Relaxed point defects in Sr4Bi6Se13 (P21/m)

Each is one defect in a periodic cell, named by the atoms that it adds and removes. Nearby atoms may have rearranged, and its site needn't be the most stable one. Unless it was free, the lattice is the bulk crystal's, which may come from another functional.

Sr in place of one Se atom (Bi24Se51Sr17, charge -4), loosely relaxed in r2SCAN+rVV10:
92
Lattice="0 -8.4558 0 -17.0455 0 0.0075 0.1946 0 -18.5145" pbc="T T T"
Se -9.649 -5.204 -18.291
Se -9.653 -1.026 -18.252
Bi -5.555 -5.214 -18.099
Bi -5.513 -1.068 -18.049
Se -3.707 -7.365 -17.46
Se -3.479 -3.118 -17.462
Bi -1.516 -0.712 -16.976
Se -16.106 -2.117 -16.949
Bi -0.868 -5.705 -16.762
Bi -14.724 -5.645 -16.112
Bi -13.472 -0.762 -16.139
Se -11.986 -3.113 -15.866
Se -11.732 -7.128 -15.78
Sr -8.658 -7.399 -15.689
Sr -8.789 -3.133 -15.671
Se -6.408 -5.242 -15.433
Se -6.389 -1.088 -15.392
Sr -4.285 -3.2 -14.373
Sr -4.352 -7.394 -14.324
Se -1.923 -1.058 -14.304
Se -1.868 -5.39 -14.232
Sr -16.638 -3.236 -14.141
Sr -16.704 -7.496 -13.789
Se -14.363 -1.042 -13.6
Se -10.074 -5.27 -13.524
Se -10.093 -1.044 -13.526
Se -14.603 -5.376 -13.331
Sr -12.274 -3.207 -12.666
Sr -12.251 -7.368 -12.585
Se -6.937 -7.37 -12.483
Se -6.926 -3.159 -12.507
Se -3.855 -5.267 -11.572
Se -3.887 -1.07 -11.581
Bi -8.44 -5.251 -11.405
Bi -8.45 -1.055 -11.416
Se -0.18 -3.145 -11.058
Se -0.044 -7.413 -10.777
Se -13.542 -5.398 -10.272
Se -13.583 -0.958 -10.304
Bi -5.136 -3.168 -10.052
Se -10.176 -3.132 -10.078
Se -10.121 -7.389 -9.992
Bi -5.116 -7.386 -10.037
Bi -1.613 -1.087 -9.654
Bi -1.595 -5.272 -9.63
Bi -15.119 -3.167 -9.009
Bi -15.087 -7.403 -8.582
Bi -11.461 -5.267 -8.467
Bi -11.499 -1.077 -8.457
Se -6.496 -5.311 -8.426
Se -6.466 -1.037 -8.42
Se -3.057 -7.377 -8.113
Se -3.112 -3.183 -8.103
Se -16.607 -5.143 -7.594
Se -16.643 -1.238 -7.642
Bi -8.204 -7.441 -7.033
Bi -8.177 -3.169 -7.016
Se -12.938 -3.144 -6.951
Se -12.593 -7.355 -6.943
Se -9.661 -5.271 -5.94
Se -9.747 -1.101 -5.934
Sr -4.534 -5.372 -5.831
Sr -4.522 -1.145 -5.801
Se -15.36 -7.703 -5.265
Se -6.658 -7.458 -4.835
Se -2.473 -7.538 -4.764
Se -6.641 -3.205 -4.817
Se -2.472 -3.337 -4.733
Sr -0.264 -5.476 -4.585
Sr -0.262 -1.319 -4.623
Sr -12.368 -5.229 -4.488
Sr -12.593 -1.084 -4.347
Se -15.048 -3.467 -3.982
Se -10.601 -7.402 -3.009
Se -10.707 -3.164 -2.995
Sr -8.3 -5.29 -2.783
Sr -8.309 -1.064 -2.769
Bi -14.539 -7.01 -2.741
Se -4.875 -5.344 -2.526
Se -4.856 -1.116 -2.484
Bi -3.088 -7.454 -2.072
Bi -2.989 -3.269 -1.953
Se -0.898 -1.121 -1.667
Se -0.803 -5.332 -1.513
Se -13.79 -0.945 -1.371
Bi -15.815 -3.229 -1.26
Se -13.962 -5.228 -0.459
Se -7.495 -7.338 -0.361
Se -7.501 -3.168 -0.44
Bi -11.542 -7.34 -0.299
Bi -11.66 -3.148 -0.251
Sr -16.063 -7.793 -0.029

Sr in place of one Se atom (Bi24Se51Sr17, charge +3, atomic moments summing to 0.5 μB), loosely relaxed in r2SCAN+rVV10:
92
Lattice="0 -8.4558 0 -17.0455 0 0.0075 0.1946 0 -18.5145" pbc="T T T"
Se -9.59 -5.293 -18.227
Se -9.607 -1.062 -18.224
Bi -5.499 -5.287 -18.032
Bi -5.49 -1.08 -18.032
Se -3.177 -7.394 -17.663
Se -3.197 -3.201 -17.548
Bi -1.167 -5.284 -17.167
Bi -1.242 -1.067 -17.136
Se -16.165 -3.175 -16.935
Se -16.192 -7.415 -16.801
Bi -13.915 -5.317 -16.276
Bi -13.852 -1.055 -16.297
Se -12.065 -7.394 -15.91
Se -12.083 -3.202 -15.895
Sr -8.684 -7.418 -15.662
Sr -8.689 -3.192 -15.637
Se -6.339 -5.328 -15.411
Se -6.336 -1.078 -15.413
Se -1.889 -1.086 -14.471
Se -1.826 -5.313 -14.387
Sr -4.295 -3.209 -14.359
Sr -4.287 -7.456 -14.318
Sr -16.661 -3.154 -13.985
Sr -16.719 -7.504 -13.718
Se -14.423 -1.074 -13.652
Se -14.517 -5.313 -13.609
Se -10.125 -5.31 -13.589
Se -10.151 -1.058 -13.61
Sr -12.292 -7.393 -12.589
Sr -12.294 -3.182 -12.584
Se -7.007 -3.154 -12.427
Se -6.914 -7.493 -12.345
Se -4.307 -5.42 -11.854
Se -3.895 -1.293 -11.633
Bi -8.55 -5.347 -11.404
Bi -8.581 -1.058 -11.429
Bi -1.734 -4.789 -11.261
Se -16.878 -2.378 -11.101
Se -0.58 -7.216 -10.766
Se -13.667 -5.13 -10.367
Se -13.503 -1.041 -10.372
Bi -5.284 -3.352 -10.1
Bi -5.042 -7.616 -9.885
Se -10.224 -7.34 -9.947
Se -10.119 -3.235 -9.864
Bi -1.827 -1.293 -9.713
Bi -14.99 -7.311 -8.835
Bi -15.037 -3.037 -8.847
Se -2.695 -3.888 -8.724
Bi -11.609 -5.244 -8.434
Bi -11.55 -1.064 -8.402
Se -6.359 -5.473 -8.335
Se -6.307 -1.168 -8.315
Sr -1.692 -6.743 -7.971
Se -16.687 -0.845 -7.633
Se -16.247 -5.226 -7.439
Bi -8.285 -7.445 -7.005
Bi -8.319 -3.221 -6.956
Se -12.947 -7.447 -6.91
Se -12.924 -3.101 -6.896
Se -9.852 -5.333 -5.973
Se -9.817 -1.115 -5.916
Sr -4.789 -5.241 -5.564
Sr -4.743 -1.066 -5.559
Se -2.508 -7.359 -5.119
Se -2.493 -3.171 -4.998
Se -6.825 -7.404 -4.72
Se -6.831 -3.172 -4.676
Sr -0.231 -1.049 -4.727
Sr -0.191 -5.246 -4.612
Sr -12.732 -5.283 -4.243
Sr -12.708 -1.057 -4.242
Se -15.114 -7.398 -4.094
Se -15.095 -3.142 -4.138
Se -10.695 -7.397 -3.063
Se -10.704 -3.189 -3.043
Sr -8.379 -5.295 -2.796
Sr -8.389 -1.065 -2.801
Se -4.819 -5.295 -2.458
Se -4.816 -1.036 -2.465
Bi -2.981 -3.157 -2.22
Bi -2.999 -7.387 -2.126
Se -0.749 -1.056 -1.704
Se -0.753 -5.281 -1.612
Bi -15.63 -3.14 -1.453
Bi -15.643 -7.421 -1.416
Se -13.696 -1.052 -1.053
Se -13.721 -5.284 -1.044
Bi -11.505 -7.397 -0.422
Bi -11.51 -3.19 -0.406
Se -7.377 -7.417 -0.242
Se -7.389 -3.178 -0.232

Sr in place of one Se atom (Bi24Se51Sr17, charge +1, atomic moments summing to 0.6 μB), relaxed in r2SCAN+rVV10:
92
Lattice="0 -8.4558 0 -17.0455 0 0.0075 0.1946 0 -18.5145" pbc="T T T"
Se -9.571 -5.283 -18.197
Se -9.571 -1.057 -18.196
Bi -5.469 -5.272 -18.079
Bi -5.469 -1.067 -18.079
Se -3.191 -7.4 -17.659
Se -3.217 -3.177 -17.516
Bi -1.233 -5.277 -17.106
Bi -1.233 -1.067 -17.106
Se -16.191 -3.172 -16.889
Se -16.203 -7.403 -16.834
Bi -13.914 -5.306 -16.28
Bi -13.913 -1.058 -16.279
Se -12.097 -7.404 -15.906
Se -12.109 -3.179 -15.902
Sr -8.671 -7.398 -15.556
Sr -8.664 -3.17 -15.565
Se -6.296 -5.286 -15.474
Se -6.295 -1.061 -15.473
Se -1.887 -5.301 -14.433
Se -1.888 -1.052 -14.434
Sr -4.283 -3.178 -14.318
Sr -4.306 -7.403 -14.243
Sr -16.731 -3.176 -13.891
Sr -16.744 -7.407 -13.78
Se -14.508 -5.294 -13.625
Se -10.234 -5.27 -13.604
Se -14.504 -1.06 -13.625
Se -10.237 -1.072 -13.607
Se -7.137 -7.402 -12.75
Sr -12.328 -7.4 -12.559
Sr -12.348 -3.173 -12.556
Se -7.076 -3.171 -12.617
Se -4.215 -5.294 -11.717
Se -4.198 -1.062 -11.716
Bi -8.516 -5.34 -11.524
Bi -8.52 -1.005 -11.527
Se -0.307 -7.401 -10.855
Se -16.921 -3.12 -10.942
Se -13.56 -5.246 -10.355
Se -13.547 -1.085 -10.351
Bi -1.891 -5.081 -10.212
Bi -1.93 -1.261 -10.146
Bi -5.405 -3.188 -9.968
Se -10.168 -7.397 -9.948
Se -10.088 -3.174 -9.864
Bi -4.852 -7.419 -9.806
Bi -15.037 -7.39 -8.859
Bi -15.011 -3.159 -8.878
Bi -11.529 -5.266 -8.416
Bi -11.523 -1.076 -8.411
Se -6.408 -5.328 -8.297
Se -3.18 -3.183 -8.294
Se -6.411 -1.021 -8.297
Sr -1.623 -7.366 -7.864
Se -16.57 -5.267 -7.649
Se -16.588 -1.053 -7.646
Bi -8.257 -7.412 -7
Bi -8.252 -3.182 -6.964
Se -12.929 -7.4 -6.898
Se -12.858 -3.167 -6.863
Se -9.786 -5.289 -5.929
Se -9.78 -1.06 -5.919
Sr -4.676 -5.203 -5.665
Sr -4.673 -1.132 -5.672
Se -2.453 -7.393 -5.05
Se -2.394 -3.168 -4.896
Se -6.721 -7.398 -4.757
Sr -0.12 -5.256 -4.702
Se -6.757 -3.169 -4.682
Sr -0.124 -1.076 -4.7
Sr -12.632 -5.28 -4.281
Sr -12.633 -1.054 -4.281
Se -15.043 -7.395 -4.11
Se -15.019 -3.166 -4.123
Se -10.644 -7.398 -3.035
Se -10.642 -3.171 -3.026
Sr -8.315 -5.294 -2.825
Sr -8.314 -1.05 -2.823
Se -4.763 -5.294 -2.514
Se -4.761 -1.042 -2.516
Bi -2.92 -3.168 -2.184
Bi -2.965 -7.394 -2.119
Se -0.698 -5.282 -1.689
Se -0.698 -1.054 -1.687
Bi -15.613 -7.399 -1.432
Bi -15.609 -3.172 -1.439
Se -13.673 -5.283 -1.047
Se -13.673 -1.048 -1.046
Bi -11.47 -7.402 -0.395
Bi -11.472 -3.173 -0.396
Se -7.362 -7.401 -0.279
Se -7.374 -3.17 -0.275

Sr in place of one Se atom (Bi24Se51Sr17, charge -1, atomic moments summing to 0.6 μB), relaxed in r2SCAN+rVV10:
92
Lattice="0 -8.4558 0 -17.0455 0 0.0075 0.1946 0 -18.5145" pbc="T T T"
Se -9.622 -5.171 -18.17
Se -9.599 -0.978 -18.137
Bi -5.447 -5.236 -18.045
Bi -5.419 -1.064 -18.027
Se -3.351 -7.358 -17.388
Se -3.332 -3.105 -17.419
Bi -1.205 -5.475 -16.909
Bi -1.343 -0.875 -16.948
Se -16.293 -3.14 -16.793
Bi -13.839 -0.965 -16.206
Bi -14.176 -5.412 -16.129
Se -12.109 -7.315 -15.865
Se -12.153 -3.048 -15.879
Sr -8.656 -7.344 -15.619
Sr -8.685 -3.107 -15.573
Se -6.324 -5.233 -15.426
Se -6.321 -1.01 -15.414
Se -1.889 -5.257 -14.281
Sr -4.283 -3.121 -14.27
Se -1.881 -0.976 -14.286
Sr -4.301 -7.348 -14.217
Sr -16.757 -3.117 -13.8
Sr -16.767 -7.318 -13.695
Se -10.215 -5.235 -13.627
Se -14.518 -0.974 -13.605
Se -10.19 -0.997 -13.604
Se -14.566 -5.228 -13.399
Se -7.015 -7.335 -12.552
Se -7.021 -3.144 -12.573
Sr -12.331 -7.337 -12.525
Sr -12.326 -3.115 -12.547
Se -3.851 -5.28 -11.573
Se -3.921 -1.067 -11.618
Bi -8.546 -5.247 -11.485
Bi -8.528 -1.027 -11.47
Se -0.244 -3.206 -10.877
Se -0.091 -7.424 -10.717
Se -13.656 -0.979 -10.298
Se -13.623 -5.388 -10.221
Bi -5.185 -7.389 -10.081
Bi -5.191 -3.182 -10.095
Se -10.199 -3.089 -10.08
Se -10.184 -7.36 -10.027
Bi -1.693 -1.101 -9.602
Bi -1.664 -5.327 -9.545
Bi -15.147 -3.156 -8.901
Bi -15.126 -7.399 -8.511
Bi -11.493 -5.255 -8.465
Se -6.593 -5.307 -8.535
Bi -11.541 -1.056 -8.461
Se -6.554 -1.048 -8.521
Se -3.193 -7.428 -8.093
Se -3.221 -3.199 -8.103
Se -16.751 -1.229 -7.605
Se -16.642 -5.173 -7.531
Bi -8.209 -7.456 -7.078
Bi -8.176 -3.157 -7.05
Se -12.607 -7.3 -6.913
Se -12.925 -3.099 -6.907
Se -9.613 -5.271 -5.975
Se -9.752 -1.096 -5.963
Sr -4.563 -5.405 -5.894
Sr -4.538 -1.176 -5.892
Se -15.346 -7.899 -5.248
Se -6.645 -7.475 -4.879
Se -2.461 -7.628 -4.794
Se -2.483 -3.42 -4.763
Se -6.627 -3.212 -4.842
Sr -0.258 -5.598 -4.597
Sr -0.27 -1.458 -4.597
Sr -12.206 -5.136 -4.501
Sr -12.539 -1.018 -4.367
Se -14.988 -3.628 -3.969
Se -10.468 -7.37 -3.022
Se -10.559 -3.098 -2.964
Bi -14.468 -6.876 -2.906
Sr -8.164 -5.275 -2.811
Sr -8.173 -1.037 -2.813
Se -4.841 -5.376 -2.521
Se -4.845 -1.121 -2.507
Bi -3.055 -7.509 -2.142
Bi -2.997 -3.27 -2.038
Se -0.798 -1.139 -1.606
Se -0.785 -5.268 -1.529
Se -13.783 -0.809 -1.351
Bi -15.731 -3.25 -1.297
Se -13.768 -5.172 -0.525
Bi -11.459 -7.358 -0.439
Se -7.397 -7.323 -0.274
Bi -11.532 -3.095 -0.337
Sr -16.082 -7.473 -0.199
Se -7.374 -3.126 -0.245

Sr in place of one Se atom (Bi24Se51Sr17, charge -3, atomic moments summing to 0.6 μB), loosely relaxed in r2SCAN+rVV10:
92
Lattice="0 -8.4558 0 -17.0455 0 0.0075 0.1946 0 -18.5145" pbc="T T T"
Se -9.641 -5.213 -18.264
Se -9.647 -1.006 -18.195
Bi -5.533 -5.21 -18.091
Bi -5.477 -1.063 -18.026
Se -3.628 -7.367 -17.442
Se -3.435 -3.091 -17.436
Bi -1.462 -0.722 -16.951
Se -16.105 -2.366 -16.913
Bi -0.823 -5.738 -16.775
Bi -14.525 -5.475 -16.153
Bi -13.523 -0.952 -16.169
Se -11.934 -7.15 -15.816
Se -12.003 -3.166 -15.842
Sr -8.712 -7.363 -15.684
Sr -8.748 -3.109 -15.644
Se -6.404 -5.238 -15.438
Se -6.389 -1.044 -15.393
Sr -4.297 -3.167 -14.365
Sr -4.35 -7.367 -14.312
Se -1.865 -5.357 -14.27
Se -1.919 -1.003 -14.286
Sr -16.726 -3.172 -14.013
Sr -16.712 -7.412 -13.748
Se -10.12 -5.249 -13.552
Se -14.412 -1.021 -13.622
Se -10.137 -1.012 -13.562
Se -14.594 -5.279 -13.379
Sr -12.284 -7.346 -12.585
Sr -12.29 -3.164 -12.599
Se -6.959 -7.354 -12.505
Se -6.958 -3.15 -12.529
Se -3.851 -5.263 -11.585
Se -3.896 -1.071 -11.589
Bi -8.47 -5.249 -11.429
Bi -8.479 -1.036 -11.445
Se -0.208 -3.161 -10.996
Se -0.073 -7.415 -10.765
Se -13.564 -5.391 -10.271
Se -13.602 -0.975 -10.32
Bi -5.135 -7.386 -10.055
Bi -5.151 -3.172 -10.069
Se -10.172 -3.115 -10.067
Se -10.143 -7.383 -10.004
Bi -1.626 -5.288 -9.599
Bi -1.646 -1.093 -9.622
Bi -15.127 -3.166 -8.974
Bi -15.1 -7.403 -8.597
Bi -11.469 -5.269 -8.465
Bi -11.513 -1.069 -8.459
Se -6.496 -1.036 -8.454
Se -6.522 -5.31 -8.45
Se -3.103 -7.391 -8.101
Se -3.146 -3.186 -8.094
Se -16.612 -5.166 -7.578
Se -16.666 -1.23 -7.631
Bi -8.205 -7.445 -7.04
Bi -8.18 -3.168 -7.024
Se -12.617 -7.336 -6.94
Se -12.933 -3.136 -6.941
Se -9.662 -5.269 -5.952
Se -9.756 -1.1 -5.946
Sr -4.544 -5.385 -5.838
Sr -4.53 -1.159 -5.814
Se -15.366 -7.767 -5.25
Se -2.476 -7.564 -4.766
Se -6.657 -7.466 -4.838
Se -6.646 -3.21 -4.819
Se -2.48 -3.37 -4.724
Sr -0.266 -5.512 -4.589
Sr -0.281 -1.362 -4.619
Sr -12.34 -5.214 -4.481
Sr -12.58 -1.071 -4.373
Se -15.039 -3.501 -4.009
Se -10.554 -7.4 -3.019
Se -10.663 -3.146 -2.986
Bi -14.52 -7.027 -2.776
Sr -8.252 -5.287 -2.772
Sr -8.248 -1.056 -2.764
Se -4.859 -5.36 -2.514
Se -4.84 -1.131 -2.475
Bi -3.078 -7.476 -2.079
Bi -2.979 -3.282 -1.95
Se -0.862 -1.133 -1.645
Se -0.77 -5.352 -1.503
Se -13.766 -0.947 -1.375
Bi -15.804 -3.261 -1.306
Se -13.879 -5.205 -0.514
Bi -11.52 -7.352 -0.367
Se -7.477 -3.161 -0.401
Se -7.46 -7.328 -0.337
Bi -11.607 -3.147 -0.311
Sr -16.017 -7.78 -0.046

Bi in place of one Sr atom (Bi49Se104Sr31, charge +1), relaxed in r2SCAN+rVV10:
184
Lattice="0 -16.9116 0 -17.0455 0 0.0075 0.1946 0 -18.5145" pbc="T T T"
Se -9.518 -13.734 -18.205
Se -9.523 -9.509 -18.2
Se -9.522 -5.28 -18.197
Se -9.519 -1.053 -18.204
Bi -5.417 -13.745 -18.126
Bi -5.415 -9.516 -18.122
Bi -5.416 -5.288 -18.121
Bi -5.417 -1.06 -18.127
Se -3.2 -15.87 -17.482
Se -3.2 -7.412 -17.482
Se -3.203 -11.653 -17.445
Se -3.2 -3.168 -17.448
Bi -1.235 -13.742 -17.126
Bi -1.235 -9.52 -17.091
Bi -1.234 -5.294 -17.093
Bi -1.234 -1.072 -17.123
Se -16.177 -11.639 -16.861
Se -16.178 -7.409 -16.857
Se -16.176 -3.18 -16.862
Se -16.185 -15.865 -16.812
Bi -13.909 -13.76 -16.356
Bi -13.91 -1.066 -16.355
Bi -13.912 -9.528 -16.317
Bi -13.91 -5.299 -16.317
Se -12.091 -15.866 -15.938
Se -12.104 -11.655 -15.906
Se -12.087 -7.411 -15.938
Se -12.102 -3.166 -15.908
Sr -8.617 -15.863 -15.579
Sr -8.617 -11.639 -15.58
Sr -8.618 -7.406 -15.577
Sr -8.618 -3.174 -15.579
Se -6.249 -13.75 -15.482
Se -6.251 -9.524 -15.483
Se -6.251 -5.289 -15.481
Se -6.248 -1.063 -15.483
Se -1.755 -13.824 -14.407
Se -1.83 -9.529 -14.414
Se -1.831 -5.282 -14.415
Se -1.757 -0.99 -14.405
Sr -4.239 -15.861 -14.263
Sr -4.241 -11.632 -14.255
Sr -4.226 -7.406 -14.269
Sr -4.24 -3.18 -14.256
Bi -16.698 -15.862 -13.886
Sr -16.707 -11.645 -13.828
Sr -16.705 -7.406 -13.822
Sr -16.707 -3.167 -13.828
Se -14.567 -13.838 -13.671
Se -14.566 -0.975 -13.671
Se -10.19 -13.748 -13.636
Se -14.479 -9.533 -13.648
Se -10.181 -9.519 -13.64
Se -14.479 -5.28 -13.648
Se -10.182 -5.289 -13.639
Se -10.19 -1.06 -13.636
Sr -12.304 -15.86 -12.587
Se -7.034 -15.857 -12.567
Sr -12.296 -11.624 -12.585
Se -7.028 -11.632 -12.56
Sr -12.309 -7.404 -12.604
Se -7.029 -7.402 -12.567
Sr -12.297 -3.182 -12.585
Se -7.028 -3.171 -12.559
Se -3.886 -13.735 -11.647
Se -3.872 -9.512 -11.619
Se -3.871 -5.287 -11.62
Se -3.887 -1.065 -11.646
Bi -8.563 -13.747 -11.458
Bi -8.558 -9.513 -11.462
Bi -8.558 -5.288 -11.461
Bi -8.563 -1.054 -11.458
Se -0.229 -15.855 -11.047
Se -0.254 -11.603 -10.91
Se -0.265 -7.399 -10.895
Se -0.254 -3.196 -10.91
Se -13.595 -13.723 -10.44
Se -13.608 -9.514 -10.417
Se -13.609 -5.286 -10.418
Se -13.595 -1.078 -10.439
Bi -5.216 -15.854 -10.108
Bi -5.218 -11.63 -10.112
Bi -5.217 -7.398 -10.106
Bi -5.218 -3.168 -10.112
Se -10.214 -15.858 -9.981
Se -10.213 -11.63 -9.98
Se -10.217 -7.403 -9.984
Se -10.213 -3.175 -9.981
Bi -1.707 -13.727 -9.666
Bi -1.707 -1.072 -9.665
Bi -1.706 -9.511 -9.608
Bi -1.706 -5.287 -9.608
Bi -15.11 -15.857 -8.977
Bi -15.135 -11.63 -8.936
Bi -15.129 -7.401 -8.933
Bi -15.135 -3.174 -8.936
Se -6.627 -13.747 -8.567
Se -6.618 -9.52 -8.557
Se -6.618 -5.278 -8.556
Se -6.627 -1.05 -8.567
Bi -11.621 -13.737 -8.445
Bi -11.623 -9.513 -8.434
Bi -11.624 -5.292 -8.435
Bi -11.622 -1.069 -8.445
Se -3.206 -15.856 -8.155
Se -3.206 -11.672 -8.147
Se -3.236 -7.401 -8.122
Se -3.206 -3.13 -8.147
Se -16.587 -13.769 -7.679
Se -16.587 -1.033 -7.678
Se -16.576 -9.517 -7.645
Se -16.577 -5.285 -7.644
Bi -8.289 -15.856 -7.085
Bi -8.285 -11.628 -7.082
Bi -8.282 -7.401 -7.079
Bi -8.285 -3.173 -7.082
Se -13.001 -15.858 -6.953
Se -12.972 -11.63 -6.924
Se -12.968 -7.402 -6.921
Se -12.972 -3.173 -6.924
Se -9.819 -13.742 -5.979
Sr -4.537 -13.747 -5.952
Se -9.812 -9.514 -5.975
Se -9.812 -5.285 -5.976
Se -9.82 -1.057 -5.979
Sr -4.536 -1.049 -5.952
Sr -4.537 -9.513 -5.942
Sr -4.537 -5.283 -5.942
Se -6.664 -15.854 -4.907
Se -2.364 -15.851 -4.895
Se -6.662 -11.628 -4.906
Se -2.367 -11.625 -4.891
Se -6.66 -7.398 -4.903
Se -2.365 -7.396 -4.892
Se -6.662 -3.167 -4.906
Se -2.367 -3.167 -4.891
Sr -0.131 -13.738 -4.735
Sr -0.132 -9.508 -4.719
Sr -0.132 -5.284 -4.719
Sr -0.131 -1.054 -4.735
Sr -12.6 -13.731 -4.273
Sr -12.605 -9.51 -4.269
Sr -12.605 -5.283 -4.268
Sr -12.599 -1.062 -4.272
Se -14.997 -15.852 -4.111
Se -15.004 -11.628 -4.119
Se -15.002 -7.396 -4.122
Se -15.004 -3.165 -4.119
Se -10.585 -15.852 -3.058
Se -10.578 -7.396 -3.053
Sr -8.215 -13.739 -2.962
Se -10.583 -11.625 -3.045
Sr -8.215 -9.51 -2.96
Sr -8.214 -5.282 -2.961
Se -10.582 -3.168 -3.045
Sr -8.215 -1.052 -2.961
Se -4.76 -13.733 -2.606
Se -4.758 -9.505 -2.604
Se -4.758 -5.279 -2.603
Se -4.76 -1.051 -2.606
Bi -2.939 -15.845 -2.229
Bi -2.939 -11.615 -2.229
Bi -2.932 -7.389 -2.226
Bi -2.939 -3.163 -2.228
Se -0.664 -13.74 -1.676
Se -0.663 -9.509 -1.682
Se -0.663 -5.279 -1.682
Se -0.663 -1.048 -1.675
Bi -15.605 -15.851 -1.454
Bi -15.609 -11.613 -1.442
Bi -15.603 -7.395 -1.448
Bi -15.608 -3.178 -1.442
Se -13.635 -9.505 -1.053
Se -13.635 -5.277 -1.053
Se -13.644 -13.735 -1.028
Se -13.643 -1.047 -1.027
Bi -11.414 -15.857 -0.414
Bi -11.418 -11.627 -0.41
Bi -11.42 -7.402 -0.413
Bi -11.418 -3.175 -0.41
Se -7.315 -15.865 -0.331
Se -7.311 -11.636 -0.329
Se -7.311 -7.407 -0.323
Se -7.311 -3.184 -0.33
